Relaxed structures from a DFT study of Fe on Zn's site at the inversion domain boundary of the type IDB* on (10-10) in ZnO (P63mc)

They can include metastable forms and reference structures, such as a clean host or a free molecule. Learned potentials proposed many of the starting structures, and made any amorphous part.

A guest at one site (FeO144Zn143, charge +1, net moment 5 μB), relaxed in r2SCAN:
288
Lattice="9.7068 0 0 0 10.4233 0 0 0 33.7427" pbc="T T T"
O 0.056 3.159 0.908
O 3.179 3.159 0.908
O 6.471 3.189 0.87
Zn 3.244 5.189 0.868
Zn 6.472 5.174 0.865
Zn 9.7 5.189 0.868
O 0.007 8.394 0.879
O 3.229 8.394 0.879
O 6.472 8.394 0.878
Zn 3.257 10.354 0.863
Zn 6.471 10.369 0.874
Zn 9.685 10.354 0.862
O 4.847 0.584 1.809
O 8.095 0.584 1.809
O 1.618 0.653 1.809
Fe 1.618 2.555 1.806
Zn 4.878 2.551 1.814
Zn 8.064 2.551 1.814
O 1.618 5.767 1.811
O 4.851 5.781 1.808
O 8.093 5.781 1.808
Zn 1.618 7.752 1.807
Zn 4.857 7.766 1.809
Zn 8.086 7.766 1.809
O 1.618 3.166 3.603
O 4.849 3.196 3.663
O 8.094 3.196 3.663
Zn 1.618 5.195 3.697
Zn 4.859 5.178 3.691
Zn 8.084 5.178 3.691
O 1.618 8.4 3.663
O 4.852 8.401 3.67
O 8.092 8.4 3.67
Zn 1.618 10.36 3.712
Zn 4.858 10.375 3.689
Zn 8.085 10.375 3.689
O 0.004 0.594 4.597
O 3.232 0.595 4.597
O 6.471 0.597 4.601
Zn 3.26 2.559 4.623
Zn 6.472 2.57 4.611
Zn 9.683 2.558 4.623
O 0.004 5.794 4.607
O 3.233 5.794 4.607
O 6.472 5.806 4.608
Zn 3.24 7.774 4.613
Zn 6.472 7.782 4.614
Zn 9.703 7.774 4.613
O 0.007 3.222 6.453
O 3.229 3.222 6.453
O 6.471 3.223 6.459
Zn 0 5.206 6.511
Zn 3.236 5.206 6.512
Zn 6.471 5.205 6.506
O 0.001 8.43 6.462
O 3.235 8.43 6.462
O 6.471 8.435 6.466
Zn -0.001 10.409 6.504
Zn 3.236 10.409 6.504
Zn 6.471 10.415 6.501
O 1.618 0.599 7.392
O 4.852 0.605 7.389
O 8.091 0.605 7.389
Zn 1.618 2.627 7.398
Zn 4.854 2.634 7.392
Zn 8.089 2.634 7.392
O 1.618 5.811 7.4
O 4.854 5.811 7.398
O 8.089 5.811 7.398
Zn 1.618 7.842 7.397
Zn 4.855 7.842 7.395
Zn 8.088 7.842 7.395
O 1.617 2.673 9.348
O 4.851 2.676 9.344
O 8.09 2.676 9.344
O 4.853 7.886 9.349
O 8.089 7.886 9.349
Zn 1.617 0.644 9.378
Zn 4.853 0.648 9.375
Zn 8.089 0.648 9.375
Zn 1.617 5.86 9.384
Zn 4.853 5.859 9.382
Zn 8.088 5.859 9.382
O 1.617 7.887 9.35
O 3.236 0.044 10.273
O 6.471 0.045 10.272
O 9.705 0.044 10.274
Zn -0.001 3.275 10.275
Zn 3.235 3.275 10.275
Zn 6.471 3.275 10.272
O -0.001 5.254 10.278
O 3.235 5.254 10.277
O 6.471 5.254 10.277
Zn 3.236 8.487 10.276
Zn 6.471 8.488 10.274
Zn 9.706 8.487 10.276
O -0.001 2.649 12.139
O 3.235 2.649 12.139
O 6.471 2.649 12.136
O -0.001 7.861 12.14
O 3.235 7.861 12.14
O 6.471 7.861 12.139
Zn -0.001 0.674 12.158
Zn 3.235 0.674 12.158
Zn 6.471 0.674 12.157
Zn -0.001 5.886 12.161
Zn 3.235 5.886 12.161
Zn 6.471 5.886 12.16
O 1.617 0.04 13.073
O 4.853 0.04 13.073
O 8.088 0.04 13.073
Zn 1.617 3.272 13.081
Zn 4.853 3.272 13.08
Zn 8.088 3.272 13.08
O 1.617 5.251 13.075
O 4.853 5.251 13.075
O 8.088 5.251 13.075
Zn 1.617 8.484 13.082
Zn 4.853 8.484 13.082
Zn 8.088 8.484 13.082
Zn 4.853 0.664 14.95
O 1.617 2.642 14.942
O 4.853 2.642 14.942
O 8.088 2.642 14.942
O 1.617 7.854 14.943
O 4.853 7.854 14.943
O 8.088 7.854 14.943
Zn 1.617 0.664 14.95
Zn 8.088 0.664 14.95
Zn 1.617 5.876 14.952
Zn 4.853 5.876 14.952
Zn 8.088 5.876 14.952
O -0.001 0.035 15.876
O 3.235 0.035 15.876
O 6.471 0.035 15.877
Zn -0.001 3.268 15.881
Zn 3.235 3.268 15.881
Zn 6.471 3.268 15.881
O -0.001 5.246 15.877
O 3.235 5.246 15.877
O 6.471 5.246 15.878
Zn -0.001 8.48 15.881
Zn 3.235 8.48 15.881
Zn 6.471 8.48 15.881
Zn -0.001 0.662 17.748
Zn 3.235 0.662 17.748
Zn 6.471 0.662 17.748
O -0.001 2.64 17.746
O 3.235 2.64 17.746
O 6.471 2.64 17.746
Zn -0.001 5.874 17.748
Zn 3.235 5.874 17.748
Zn 6.471 5.874 17.748
O -0.001 7.852 17.746
O 3.235 7.852 17.746
O 6.471 7.852 17.746
O 1.617 0.036 18.68
O 4.853 0.036 18.68
O 8.088 0.036 18.681
Zn 1.617 3.269 18.679
Zn 4.853 3.269 18.679
Zn 8.088 3.269 18.679
O 1.617 5.247 18.68
O 4.853 5.247 18.681
O 8.088 5.247 18.681
Zn 1.617 8.481 18.679
Zn 4.853 8.481 18.679
Zn 8.088 8.481 18.679
Zn 1.617 0.666 20.547
Zn 4.853 0.666 20.547
Zn 8.089 0.666 20.548
O 1.617 2.645 20.55
O 4.853 2.645 20.55
O 8.089 2.645 20.55
Zn 1.617 5.877 20.547
Zn 4.853 5.877 20.547
Zn 8.089 5.878 20.547
O 1.617 7.856 20.55
O 4.853 7.856 20.55
O 8.089 7.856 20.55
O 0 0.042 21.483
O 3.235 0.042 21.483
O 6.471 0.042 21.484
Zn 0 3.279 21.471
Zn 3.235 3.279 21.471
Zn 6.471 3.279 21.471
O 0 5.254 21.483
O 3.235 5.254 21.483
O 6.471 5.254 21.483
Zn 0 8.491 21.471
Zn 3.235 8.491 21.471
Zn 6.471 8.491 21.471
O -0.001 2.649 23.35
O 3.235 2.648 23.35
O 6.471 2.649 23.35
O -0.001 7.86 23.349
O 3.235 7.86 23.349
O 6.471 7.86 23.349
Zn -0.001 0.668 23.353
Zn 3.235 0.668 23.353
Zn 6.471 0.668 23.353
Zn 0 5.88 23.352
Zn 3.235 5.88 23.352
Zn 6.471 5.88 23.352
O 1.617 0.069 24.274
O 4.853 0.069 24.274
O 8.088 0.069 24.274
Zn 1.617 3.251 24.252
Zn 4.853 3.251 24.252
Zn 8.088 3.251 24.252
O 1.617 5.279 24.272
O 4.853 5.279 24.272
O 8.089 5.279 24.272
Zn 1.617 8.464 24.251
Zn 4.853 8.464 24.251
Zn 8.088 8.464 24.251
Zn 1.618 0.032 26.232
Zn 4.854 0.032 26.232
Zn 8.088 0.032 26.233
O 1.618 3.214 26.232
O 4.854 3.214 26.232
O 8.088 3.214 26.232
Zn 1.618 5.244 26.229
Zn 4.854 5.245 26.23
Zn 8.089 5.245 26.23
O 1.618 8.426 26.23
O 4.854 8.426 26.23
O 8.089 8.426 26.23
Zn 0 2.607 27.126
Zn 3.236 2.607 27.126
Zn 6.471 2.608 27.129
Zn 0 7.819 27.125
Zn 3.236 7.819 27.125
Zn 6.471 7.82 27.127
O 0 0.627 27.159
O 3.236 0.627 27.159
O 6.471 0.627 27.161
O 0 5.838 27.155
O 3.236 5.839 27.155
O 6.471 5.839 27.156
O -0.001 3.215 29.025
O 3.236 3.215 29.025
O 6.471 3.216 29.028
Zn -0.001 5.191 29.007
Zn 3.236 5.191 29.007
Zn 6.471 5.192 29.008
O 0 8.428 29.021
O 3.236 8.428 29.021
O 6.471 8.429 29.023
Zn -0.001 10.401 29.011
Zn 3.236 10.401 29.011
Zn 6.471 10.403 29.014
Zn 1.618 2.581 29.928
Zn 4.853 2.583 29.934
Zn 8.089 2.583 29.934
Zn 1.618 7.793 29.929
Zn 4.853 7.795 29.932
Zn 8.089 7.795 29.932
O 1.618 0.604 29.96
O 4.852 0.606 29.961
O 8.09 0.606 29.961
O 1.618 5.815 29.952
O 4.853 5.816 29.953
O 8.09 5.816 29.953
O 1.618 3.198 31.828
O 4.85 3.199 31.832
O 8.093 3.199 31.832
Zn 1.618 5.179 31.798
Zn 4.858 5.18 31.801
Zn 8.084 5.18 31.801
O 1.618 8.401 31.822
O 4.851 8.407 31.823
O 8.092 8.406 31.823
Zn 1.618 10.375 31.803
Zn 4.855 10.381 31.808
Zn 8.088 10.381 31.808
Zn 3.237 2.553 32.71
Zn 6.471 2.556 32.733
Zn 9.706 2.553 32.71
Zn 0 7.77 32.736
Zn 3.236 7.77 32.736
Zn 6.471 7.779 32.738
O 0.005 0.586 32.764
O 3.231 0.586 32.764
O 6.471 0.583 32.759
O 0 5.786 32.757
O 3.235 5.786 32.758
O 6.471 5.8 32.753

A guest at one site (FeO144Zn143, charge +1, net moment 5 μB), relaxed in r2SCAN:
288
Lattice="9.7068 0 0 0 10.4233 0 0 0 33.7427" pbc="T T T"
O 0 3.217 0.883
O 3.236 3.217 0.883
O 6.471 3.218 0.886
Zn 0 5.196 0.864
Zn 3.236 5.196 0.864
Zn 6.471 5.197 0.865
O 0 8.429 0.88
O 3.235 8.429 0.88
O 6.471 8.429 0.882
Zn -0.001 10.406 0.865
Zn 3.236 10.406 0.865
Zn 6.471 10.407 0.867
O 1.618 0.608 1.817
O 4.852 0.609 1.818
O 8.09 0.609 1.818
Zn 1.618 2.584 1.79
Zn 4.853 2.586 1.795
Zn 8.089 2.586 1.795
O 1.618 5.818 1.816
O 4.852 5.819 1.816
O 8.09 5.819 1.816
Zn 1.618 7.796 1.791
Zn 4.853 7.797 1.794
Zn 8.089 7.797 1.793
O 1.617 3.208 3.688
O 4.849 3.209 3.69
O 8.093 3.209 3.69
Zn 1.618 5.189 3.665
Zn 4.857 5.191 3.668
Zn 8.085 5.191 3.668
O 1.617 8.41 3.682
O 4.849 8.416 3.682
O 8.093 8.416 3.682
Zn 1.617 10.385 3.663
Zn 4.856 10.392 3.666
Zn 8.086 10.392 3.666
O 0.004 0.599 4.617
O 3.232 0.599 4.617
O 6.471 0.594 4.617
Zn 3.236 2.563 4.566
Zn 6.471 2.564 4.583
Zn 9.705 2.563 4.566
O 0.001 5.796 4.625
O 3.235 5.796 4.625
O 6.471 5.813 4.615
Zn -0.001 7.776 4.59
Zn 3.235 7.776 4.59
Zn 6.471 7.788 4.591
O 0.054 3.179 6.51
O 3.181 3.179 6.509
O 6.47 3.217 6.461
Zn 3.239 5.212 6.491
Zn 6.471 5.205 6.483
Zn 9.703 5.212 6.491
O 0.007 8.417 6.478
O 3.228 8.417 6.478
O 6.471 8.418 6.474
Zn 3.264 10.378 6.466
Zn 6.471 10.396 6.486
Zn 9.679 10.378 6.466
O 4.848 0.594 7.396
O 8.094 0.593 7.396
O 1.618 0.662 7.373
Fe 1.617 2.587 7.395
Zn 4.877 2.614 7.385
Zn 8.064 2.613 7.385
O 1.618 5.763 7.42
O 4.85 5.779 7.408
O 8.092 5.78 7.408
Zn 1.617 7.799 7.386
Zn 4.856 7.817 7.386
Zn 8.085 7.818 7.386
O 1.618 2.699 9.283
O 4.849 2.666 9.341
O 8.094 2.666 9.34
O 1.618 7.891 9.345
O 4.853 7.875 9.347
O 8.089 7.876 9.347
Zn 1.618 0.607 9.392
Zn 4.863 0.633 9.373
Zn 8.08 0.633 9.373
Zn 1.618 5.866 9.398
Zn 4.856 5.85 9.385
Zn 8.087 5.85 9.385
O 0.003 0.046 10.265
O 3.234 0.046 10.265
O 6.472 0.033 10.278
Zn 3.259 3.283 10.285
Zn 6.471 3.268 10.271
Zn 9.683 3.283 10.285
O 0.003 5.248 10.284
O 3.234 5.248 10.284
O 6.472 5.244 10.282
Zn 3.242 8.476 10.274
Zn 6.471 8.473 10.274
Zn 9.701 8.476 10.274
O 0.008 2.641 12.124
O 3.228 2.641 12.125
O 6.471 2.642 12.132
O 0 7.861 12.136
O 3.236 7.861 12.136
O 6.471 7.854 12.138
Zn 3.237 0.665 12.167
Zn 6.471 0.667 12.165
Zn 9.706 0.665 12.167
Zn -0.001 5.887 12.173
Zn 3.237 5.887 12.173
Zn 6.471 5.879 12.168
O 1.618 0.035 13.07
O 4.853 0.034 13.071
O 8.09 0.034 13.071
Zn 1.618 3.271 13.089
Zn 4.853 3.265 13.082
Zn 8.089 3.265 13.082
O 1.618 5.247 13.076
O 4.852 5.242 13.075
O 8.09 5.242 13.075
Zn 1.618 8.478 13.088
Zn 4.856 8.477 13.087
Zn 8.087 8.477 13.087
O 1.618 2.634 14.937
O 4.852 2.633 14.934
O 8.091 2.633 14.934
O 1.618 7.847 14.94
O 4.854 7.845 14.94
O 8.089 7.845 14.94
Zn 1.618 0.656 14.958
Zn 4.854 0.655 14.958
Zn 8.089 0.655 14.958
Zn 1.618 5.869 14.963
Zn 4.854 5.867 14.96
Zn 8.089 5.867 14.96
O 0.001 0.026 15.874
O 3.236 0.026 15.874
O 6.472 0.025 15.873
Zn 0 3.259 15.887
Zn 3.236 3.259 15.887
Zn 6.472 3.258 15.883
O 0 5.237 15.876
O 3.236 5.237 15.876
O 6.471 5.236 15.875
Zn 0 8.471 15.888
Zn 3.236 8.471 15.888
Zn 6.471 8.47 15.888
O 0 2.629 17.742
O 3.236 2.629 17.742
O 6.472 2.629 17.74
O 0 7.841 17.744
O 3.236 7.841 17.744
O 6.472 7.841 17.744
Zn 0 0.651 17.756
Zn 3.236 0.651 17.755
Zn 6.472 0.651 17.755
Zn 0 5.863 17.757
Zn 3.236 5.863 17.757
Zn 6.471 5.862 17.756
O 1.618 0.024 18.678
O 4.854 0.024 18.677
O 8.089 0.024 18.677
Zn 1.618 3.257 18.685
Zn 4.854 3.257 18.684
Zn 8.089 3.257 18.684
O 1.618 5.235 18.678
O 4.854 5.235 18.678
O 8.089 5.235 18.678
Zn 1.618 8.469 18.686
Zn 4.854 8.469 18.686
Zn 8.089 8.469 18.686
O 1.618 2.631 20.546
O 4.854 2.631 20.546
O 8.089 2.631 20.546
O 1.618 7.843 20.547
O 4.854 7.843 20.547
O 8.089 7.843 20.547
Zn 1.618 0.652 20.555
Zn 4.854 0.652 20.554
Zn 8.089 0.652 20.554
Zn 1.618 5.864 20.555
Zn 4.854 5.864 20.555
Zn 8.089 5.864 20.555
O 0 0.028 21.48
O 3.236 0.028 21.48
O 6.472 0.028 21.48
Zn 0 3.264 21.477
Zn 3.236 3.264 21.477
Zn 6.472 3.264 21.477
O 0 5.239 21.48
O 3.236 5.239 21.48
O 6.471 5.239 21.48
Zn 0 8.476 21.478
Zn 3.236 8.476 21.478
Zn 6.472 8.476 21.478
O 0 2.633 23.346
O 3.236 2.633 23.346
O 6.472 2.633 23.346
O 0 7.845 23.347
O 3.236 7.845 23.347
O 6.472 7.845 23.347
Zn 0 0.653 23.36
Zn 3.236 0.653 23.36
Zn 6.472 0.653 23.36
Zn 0 5.864 23.36
Zn 3.236 5.864 23.36
Zn 6.471 5.864 23.36
O 1.618 0.052 24.27
O 4.854 0.052 24.27
O 8.089 0.052 24.27
Zn 1.618 3.235 24.258
Zn 4.854 3.235 24.258
Zn 8.089 3.235 24.258
O 1.618 5.263 24.27
O 4.854 5.263 24.27
O 8.089 5.263 24.27
Zn 1.618 8.447 24.258
Zn 4.854 8.447 24.258
Zn 8.089 8.447 24.258
Zn 1.618 0.021 26.237
Zn 4.854 0.021 26.237
Zn 8.089 0.021 26.237
O 1.618 3.203 26.228
O 4.854 3.203 26.228
O 8.089 3.203 26.228
Zn 1.618 5.232 26.237
Zn 4.854 5.232 26.237
Zn 8.089 5.232 26.237
O 1.618 8.415 26.228
O 4.854 8.415 26.228
O 8.089 8.415 26.228
Zn 0 2.602 27.135
Zn 3.236 2.602 27.135
Zn 6.471 2.602 27.135
Zn 0 7.813 27.135
Zn 3.236 7.813 27.135
Zn 6.471 7.813 27.135
O 0 0.621 27.152
O 3.236 0.621 27.152
O 6.471 0.621 27.152
O 0 5.833 27.152
O 3.236 5.833 27.152
O 6.471 5.833 27.152
O 0 3.224 29.019
O 3.236 3.224 29.019
O 6.471 3.224 29.019
Zn 0 5.198 29.017
Zn 3.236 5.198 29.017
Zn 6.471 5.199 29.017
O 0 8.436 29.018
O 3.236 8.436 29.018
O 6.471 8.436 29.018
Zn 0 10.41 29.017
Zn 3.236 10.41 29.017
Zn 6.471 10.41 29.017
Zn 1.618 2.598 29.941
Zn 4.854 2.598 29.941
Zn 8.089 2.598 29.941
Zn 1.618 7.809 29.939
Zn 4.854 7.81 29.94
Zn 8.089 7.81 29.94
O 1.618 0.619 29.952
O 4.854 0.619 29.952
O 8.089 0.619 29.952
O 1.618 5.831 29.951
O 4.854 5.831 29.952
O 8.089 5.831 29.951
O 1.618 3.223 31.822
O 4.854 3.224 31.823
O 8.088 3.224 31.823
Zn 1.618 5.201 31.808
Zn 4.854 5.202 31.809
Zn 8.089 5.202 31.809
O 1.618 8.435 31.82
O 4.854 8.436 31.821
O 8.089 8.436 31.821
Zn 1.618 10.413 31.809
Zn 4.854 10.413 31.81
Zn 8.089 10.413 31.81
Zn 0 2.594 32.739
Zn 3.236 2.594 32.74
Zn 6.471 2.595 32.742
Zn 0 7.806 32.738
Zn 3.236 7.806 32.738
Zn 6.471 7.807 32.74
O 0 0.617 32.756
O 3.236 0.617 32.756
O 6.471 0.617 32.757
O 0 5.828 32.754
O 3.235 5.828 32.754
O 6.471 5.828 32.756

A guest at one site (FeO144Zn143, charge +1, net moment 5 μB), relaxed in r2SCAN:
288
Lattice="9.7068 0 0 0 10.4233 0 0 0 33.7427" pbc="T T T"
O 0 3.216 0.877
O 3.235 3.217 0.879
O 6.471 3.217 0.879
Zn 0 5.195 0.863
Zn 3.236 5.196 0.864
Zn 6.47 5.196 0.864
O 0 8.426 0.884
O 3.234 8.431 0.884
O 6.473 8.431 0.884
Zn 0 10.402 0.86
Zn 3.236 10.409 0.867
Zn 6.471 10.409 0.867
O 1.61 0.608 1.826
O 4.853 0.609 1.821
O 8.096 0.608 1.826
Zn 1.618 2.589 1.787
Zn 4.853 2.587 1.793
Zn 8.089 2.589 1.787
O 1.617 5.817 1.818
O 4.853 5.821 1.814
O 8.09 5.817 1.818
Zn 1.619 7.792 1.794
Zn 4.853 7.798 1.795
Zn 8.088 7.792 1.794
O 1.614 3.197 3.68
O 4.853 3.21 3.678
O 8.093 3.197 3.68
Zn 1.622 5.181 3.669
Zn 4.853 5.19 3.668
Zn 8.085 5.182 3.669
O 1.613 8.423 3.687
O 4.853 8.425 3.681
O 8.093 8.423 3.687
Zn 1.641 10.391 3.66
Zn 4.853 10.402 3.673
Zn 8.066 10.391 3.66
O 3.23 0.604 4.623
O 6.476 0.604 4.623
Zn 0 2.599 4.589
Zn 3.24 2.582 4.592
Zn 6.466 2.582 4.592
O 0 5.807 4.62
O 3.233 5.809 4.614
O 6.473 5.809 4.614
Zn 0 7.764 4.569
Zn 3.24 7.781 4.592
Zn 6.466 7.781 4.592
O 0 0.575 4.684
O 0 3.194 6.474
O 3.232 3.207 6.473
O 6.474 3.207 6.473
Zn 0 5.185 6.489
Zn 3.24 5.196 6.486
Zn 6.467 5.196 6.486
O 3.23 8.434 6.469
O 6.476 8.434 6.469
O 0 8.492 6.474
Fe 0 10.401 6.49
Zn 3.256 10.406 6.485
Zn 6.451 10.406 6.485
O 1.56 0.562 7.372
O 4.853 0.594 7.406
O 8.146 0.562 7.372
Zn 4.853 2.632 7.396
Zn 1.625 2.663 7.402
Zn 8.081 2.663 7.402
O 1.613 5.797 7.398
O 4.853 5.799 7.399
O 8.094 5.797 7.398
Zn 1.639 7.807 7.391
Zn 4.853 7.826 7.385
Zn 8.068 7.807 7.391
O 1.619 2.648 9.343
O 8.088 2.648 9.343
O 1.614 7.879 9.341
O 4.853 7.874 9.344
O 8.093 7.879 9.341
Zn 1.619 0.643 9.402
Zn 4.854 0.64 9.387
Zn 8.088 0.643 9.402
O 4.853 2.664 9.352
Zn 1.617 5.85 9.383
Zn 4.854 5.846 9.377
Zn 8.09 5.85 9.383
O 0 0.03 10.27
O 3.233 0.029 10.268
O 6.475 0.029 10.268
Zn 0 3.264 10.279
Zn 3.239 3.268 10.28
Zn 6.468 3.268 10.279
O 0 5.238 10.275
O 3.234 5.243 10.275
O 6.474 5.243 10.274
Zn 0 8.469 10.28
Zn 3.237 8.469 10.272
Zn 6.47 8.469 10.272
O 0 2.634 12.133
O 3.234 2.635 12.135
O 6.473 2.635 12.135
O 0 7.848 12.137
O 3.235 7.85 12.134
O 6.472 7.85 12.134
Zn 0 0.66 12.169
Zn 3.236 0.661 12.164
Zn 6.471 0.661 12.164
Zn 0 5.873 12.166
Zn 3.236 5.875 12.164
Zn 6.471 5.875 12.164
O 1.618 0.026 13.07
O 4.854 0.026 13.068
O 8.089 0.026 13.07
Zn 1.618 3.261 13.086
Zn 4.854 3.26 13.083
Zn 8.089 3.26 13.086
O 1.618 5.238 13.072
O 4.854 5.238 13.071
O 8.089 5.238 13.072
Zn 1.619 8.47 13.086
Zn 4.854 8.47 13.083
Zn 8.088 8.47 13.086
O 1.618 2.629 14.939
O 4.854 2.629 14.937
O 8.09 2.629 14.939
O 1.618 7.841 14.94
O 4.854 7.841 14.938
O 8.089 7.841 14.94
Zn 1.618 0.651 14.956
Zn 4.854 0.651 14.954
Zn 8.089 0.651 14.956
Zn 1.618 5.863 14.957
Zn 4.854 5.863 14.955
Zn 8.089 5.863 14.957
O 0 0.022 15.873
O 3.236 0.022 15.873
O 6.471 0.022 15.873
Zn 0 3.255 15.886
Zn 3.236 3.255 15.885
Zn 6.471 3.255 15.885
O 0 5.233 15.874
O 3.236 5.233 15.874
O 6.471 5.233 15.874
Zn 0 8.467 15.886
Zn 3.236 8.467 15.886
Zn 6.471 8.467 15.886
O 0 2.627 17.743
O 3.236 2.627 17.743
O 6.471 2.627 17.743
O 0 7.839 17.744
O 3.236 7.839 17.743
O 6.471 7.839 17.743
Zn 0 0.649 17.753
Zn 3.236 0.649 17.752
Zn 6.471 0.649 17.752
Zn 0 5.861 17.753
Zn 3.236 5.861 17.753
Zn 6.471 5.861 17.753
O 1.618 0.022 18.677
O 4.854 0.022 18.677
O 8.089 0.022 18.677
Zn 1.618 3.256 18.683
Zn 4.854 3.256 18.683
Zn 8.089 3.256 18.683
O 1.618 5.234 18.677
O 4.854 5.234 18.677
O 8.089 5.234 18.677
Zn 1.618 8.468 18.684
Zn 4.854 8.468 18.684
Zn 8.089 8.468 18.684
O 1.618 2.631 20.547
O 4.854 2.631 20.547
O 8.089 2.631 20.547
O 1.618 7.843 20.547
O 4.854 7.843 20.547
O 8.089 7.843 20.547
Zn 1.618 0.652 20.552
Zn 4.854 0.652 20.552
Zn 8.089 0.652 20.552
Zn 1.618 5.864 20.552
Zn 4.854 5.864 20.552
Zn 8.089 5.864 20.552
O 0 0.028 21.479
O 3.236 0.028 21.479
O 6.471 0.028 21.479
Zn 0 3.265 21.476
Zn 3.236 3.265 21.476
Zn 6.471 3.265 21.476
O 0 5.24 21.479
O 3.236 5.24 21.479
O 6.471 5.24 21.479
Zn 0 8.477 21.477
Zn 3.236 8.477 21.477
Zn 6.471 8.477 21.477
O 0 2.635 23.346
O 3.236 2.635 23.347
O 6.471 2.635 23.346
O 0 7.846 23.347
O 3.236 7.846 23.347
O 6.471 7.846 23.347
Zn 0 0.654 23.357
Zn 3.236 0.654 23.357
Zn 6.471 0.654 23.357
Zn 0 5.866 23.357
Zn 3.236 5.866 23.357
Zn 6.471 5.866 23.357
O 1.618 0.054 24.27
O 4.854 0.054 24.269
O 8.089 0.054 24.27
Zn 1.618 3.237 24.257
Zn 4.854 3.237 24.257
Zn 8.089 3.237 24.257
O 1.618 5.266 24.269
O 4.854 5.266 24.269
O 8.089 5.266 24.269
Zn 1.618 8.449 24.258
Zn 4.854 8.449 24.258
Zn 8.089 8.449 24.258
Zn 1.618 0.024 26.235
Zn 4.853 0.024 26.235
Zn 8.089 0.024 26.235
O 1.618 3.206 26.228
O 4.853 3.207 26.228
O 8.089 3.206 26.228
Zn 1.618 5.236 26.234
Zn 4.853 5.236 26.234
Zn 8.089 5.236 26.234
O 1.618 8.418 26.229
O 4.853 8.418 26.229
O 8.089 8.418 26.229
Zn 0 2.604 27.133
Zn 3.236 2.604 27.133
Zn 6.471 2.604 27.133
Zn 0 7.816 27.134
Zn 3.236 7.816 27.135
Zn 6.471 7.816 27.135
O 0 0.624 27.152
O 3.236 0.624 27.153
O 6.471 0.624 27.153
O 0 5.836 27.151
O 3.236 5.836 27.152
O 6.471 5.836 27.152
O 0 3.225 29.018
O 3.236 3.225 29.018
O 6.471 3.225 29.018
Zn 0 5.2 29.015
Zn 3.236 5.2 29.015
Zn 6.471 5.2 29.015
O 0 8.437 29.02
O 3.236 8.437 29.02
O 6.471 8.437 29.02
Zn 0 10.412 29.015
Zn 3.236 10.412 29.016
Zn 6.471 10.412 29.016
Zn 1.618 2.599 29.937
Zn 4.853 2.599 29.938
Zn 8.089 2.599 29.937
Zn 1.618 7.81 29.94
Zn 4.853 7.811 29.941
Zn 8.089 7.81 29.94
O 1.618 0.62 29.952
O 4.853 0.62 29.955
O 8.089 0.62 29.952
O 1.618 5.832 29.951
O 4.853 5.832 29.952
O 8.089 5.832 29.951
O 1.618 3.224 31.819
O 4.853 3.224 31.82
O 8.089 3.224 31.819
Zn 1.618 5.202 31.807
Zn 4.853 5.202 31.808
Zn 8.089 5.202 31.807
O 1.618 8.435 31.823
O 4.853 8.436 31.824
O 8.089 8.435 31.823
Zn 1.618 10.413 31.808
Zn 4.853 10.414 31.811
Zn 8.088 10.413 31.808
Zn 0 2.594 32.734
Zn 3.236 2.595 32.736
Zn 6.471 2.595 32.736
Zn 0 7.805 32.738
Zn 3.235 7.806 32.74
Zn 6.471 7.806 32.74
O 0 0.616 32.756
O 3.234 0.616 32.76
O 6.473 0.616 32.76
O 0 5.827 32.755
O 3.235 5.829 32.756
O 6.472 5.829 32.756
